Relaxed crystal structures

ThTcH4 (P-6m2), relaxed in r2SCAN:
{"group": "P-6m2", "cell": {"a": 4.165, "c": 4.013}, "sites": [["Th", "1a", 0, 0, 0], ["Tc", "1d", "1/3", "2/3", 0.5], ["H", "1c", "1/3", "2/3", 0], ["H", "3k", 0.8278, 0.1722, 0.5]]}

Th2CH3 (R-3m), relaxed in r2SCAN:
{"group": "R-3m", "cell": {"a": 3.732, "c": 19.28}, "sites": [["Th", "6c", 0, 0, 0.2546], ["C", "3a", 0, 0, 0], ["H", "6c", 0, 0, 0.1341], ["H", "3b", 0, 0, 0.5]]}

LuThNH3 (P3m1), relaxed in r2SCAN:
{"group": "P3m1", "cell": {"a": 3.575, "c": 5.996}, "sites": [["Th", "1b", "1/3", "2/3", 0.234], ["Lu", "1c", "2/3", "1/3", 0.7693], ["N", "1a", 0, 0, -0.0267], ["H", "1b", "1/3", "2/3", 0.6345], ["H", "1c", "2/3", "1/3", 0.4028], ["H", "1a", 0, 0, 0.4473]]}

Th2SiH3 (P-3m1), relaxed in r2SCAN:
{"group": "P-3m1", "cell": {"a": 4.031, "c": 6.751}, "sites": [["Th", "2d", "1/3", "2/3", 0.2621], ["Si", "1a", 0, 0, 0], ["H", "2d", "1/3", "2/3", 0.6249], ["H", "1b", 0, 0, 0.5]]}

Th2CuCH2 (Immm), relaxed in r2SCAN:
{"group": "Immm", "cell": {"a": 3.884, "b": 3.741, "c": 12.983}, "sites": [["Th", "4i", 0, 0, 0.3655], ["Cu", "2a", 0, 0, 0], ["C", "2b", 0, 0.5, 0.5], ["H", "4j", 0.5, 0, 0.2552]]}

ThHg3 (Pm-3m), relaxed in r2SCAN:
{"group": "Pm-3m", "cell": {"a": 4.679}, "sites": [["Th", "1a", 0, 0, 0], ["Hg", "3c", 0, 0.5, 0.5]]}
